Relaxed structures: MgS0.9375Se0.0625/Hg0.3125Zn0.6875Se on GaAs(110)

Each layer is strained to the substrate's lattice, and an alloy is one quasirandom cell.

Bulk Hg0.3125Zn0.6875Se, strained in its (110) plane (5 Hg, 16 Se and 11 Zn atoms), relaxed in r2SCAN+rVV10:
32
Lattice="7.9917 0 0 0 11.302 0 0 0 8.4093" pbc="T T T"
Se 2.007 9.757 0.909
Se 5.973 4.209 1.043
Zn 4.032 5.672 1.049
Zn 7.95 5.658 1.044
Se 5.97 9.597 1.045
Hg 7.922 0.04 1.07
Hg 4.048 0.112 1.087
Se 2.009 4.345 1.182
Se 4.111 6.9 3.15
Se 7.869 6.924 3.149
Se 0 1.613 3.156
Zn 2.029 2.938 3.175
Zn 5.967 2.95 3.176
Zn 5.974 8.409 3.16
Hg 2.002 8.46 3.18
Se 4 1.496 3.307
Se 1.998 4.389 5.121
Hg 7.927 0.015 5.236
Se 5.875 9.688 5.242
Se 5.995 4.253 5.264
Zn 4.036 5.682 5.254
Zn 7.952 5.693 5.254
Zn 4.041 11.291 5.259
Se 2.103 9.848 5.401
Se 4.143 1.412 7.223
Hg 2.065 3.001 7.341
Zn 5.976 2.971 7.338
Se 0 6.978 7.347
Zn 2.015 8.368 7.342
Zn 5.976 8.371 7.335
Se 7.89 1.544 7.353
Se 3.995 6.947 7.354

A superlattice of the two layers (10 Hg, 32 Mg, 30 S, 34 Se and 22 Zn atoms), relaxed in r2SCAN:
128
Lattice="7.9917 0 0 0 11.302 0 0 0 32.8854" pbc="T T T"
S 5.992 9.77 0.921
S 5.979 4.23 0.979
Mg 4.002 5.64 1.029
Mg 7.971 5.641 0.983
S 2.003 9.797 0.988
Mg 4.009 11.191 1.02
S 1.995 4.321 1.137
Mg 7.981 11.174 1.084
Mg 5.996 8.366 2.922
S 0.012 1.364 3.018
S 3.99 1.365 2.97
Mg 1.999 2.783 3.01
Mg 5.998 2.768 2.961
S 0.004 6.999 3.009
S 3.993 7.009 3.036
Mg 1.998 8.405 3.007
Mg 0.064 0.002 5.034
Mg 3.941 0.008 5.003
S 2.003 4.175 5.024
S 5.998 4.167 4.978
Mg 0.002 5.583 5.007
Mg 4.003 5.581 5.019
S 2.003 9.832 5.001
Se 5.998 9.836 4.99
S 0.013 1.382 7.035
S 3.993 1.377 7.02
Mg 2.005 2.791 7.033
Mg 5.998 2.778 6.996
S 0.017 6.98 7.019
S 3.991 6.981 7.026
Mg 2.005 8.412 7
Mg 5.999 8.364 7.062
S 2.005 4.183 9.026
S 5.999 4.177 9.004
Mg 0.01 5.582 9.024
Mg 3.999 5.581 9.027
S 2.005 9.831 8.993
S 5.999 9.83 9.015
Mg 0.007 11.24 9.005
Mg 4.001 11.244 9.004
S 0.013 1.355 10.993
S 3.994 1.35 11.005
Mg 2.004 2.772 11.012
Mg 5.999 2.759 11.001
S 0.016 7.004 11.014
S 3.991 7.006 11.011
Mg 2.004 8.425 10.99
Mg 6 8.383 10.978
S 2.004 4.228 12.974
S 5.997 4.225 12.959
Mg 0.001 5.606 13.026
Mg 4.003 5.608 13.019
S 2.002 9.791 13.018
Mg 0.063 11.27 13.004
Mg 3.942 11.27 13.027
Se 5.999 9.789 13.098
S 0.01 1.517 14.869
S 3.993 1.504 14.916
Mg 2.003 2.876 14.998
Mg 5.995 2.853 14.968
Mg 1.999 8.321 14.983
S 0.011 6.902 15.116
S 3.989 6.91 15.1
Mg 5.997 8.282 15.149
Hg 7.944 0.177 17.032
Se 2.006 9.845 16.996
Hg 4.026 0.231 17.122
Se 5.984 4.221 17.146
Se 2.006 4.273 17.147
Zn 4.014 5.663 17.089
Zn 7.973 5.657 17.115
Se 5.976 9.743 17.229
Se 7.99 1.659 19.2
Zn 2.026 2.997 19.227
Se 4.101 6.931 19.189
Se 7.876 6.966 19.207
Zn 5.968 3.005 19.284
Hg 2.005 8.52 19.257
Zn 5.97 8.451 19.272
Se 3.998 1.555 19.391
Se 1.993 4.435 21.187
Zn 4.033 0.034 21.333
Hg 7.918 0.062 21.283
Zn 4.03 5.732 21.316
Zn 7.954 5.75 21.324
Se 5.868 9.732 21.35
Se 5.996 4.31 21.366
Se 2.096 9.895 21.489
Se 4.134 1.456 23.311
Se 7.883 1.575 23.43
Hg 2.052 3.043 23.414
Zn 5.972 3.009 23.436
Se -0.001 7.033 23.429
Se 3.99 6.994 23.433
Zn 2.016 8.422 23.441
Zn 5.972 8.418 23.438
Se 2.001 9.799 25.435
Se 5.972 4.261 25.549
Zn 4.027 5.717 25.541
Zn 7.946 5.711 25.534
Hg 7.914 0.09 25.58
Hg 4.033 0.166 25.599
Se 5.959 9.648 25.554
Se 2.002 4.393 25.674
Se 7.869 6.962 27.649
Se 7.988 1.684 27.667
Zn 2.023 3.014 27.687
Zn 5.968 3.027 27.705
Se 4.103 6.934 27.657
Zn 5.969 8.444 27.661
Hg 1.999 8.512 27.723
Se 3.997 1.581 27.807
Se 1.992 4.415 29.681
Se 5.872 9.8 29.692
Zn 4.037 0.094 29.762
Hg 7.92 0.138 29.78
Se 5.994 4.281 29.831
Zn 4.032 5.73 29.769
Zn 7.947 5.745 29.756
Se 2.098 9.957 29.909
Se 4.142 1.37 31.828
Se 0.001 7.139 31.769
Se 3.994 7.092 31.802
Zn 5.974 8.534 31.806
Hg 2.052 2.954 31.858
Zn 5.973 2.963 31.902
Zn 2.018 8.534 31.896
Se 7.876 1.487 32.025
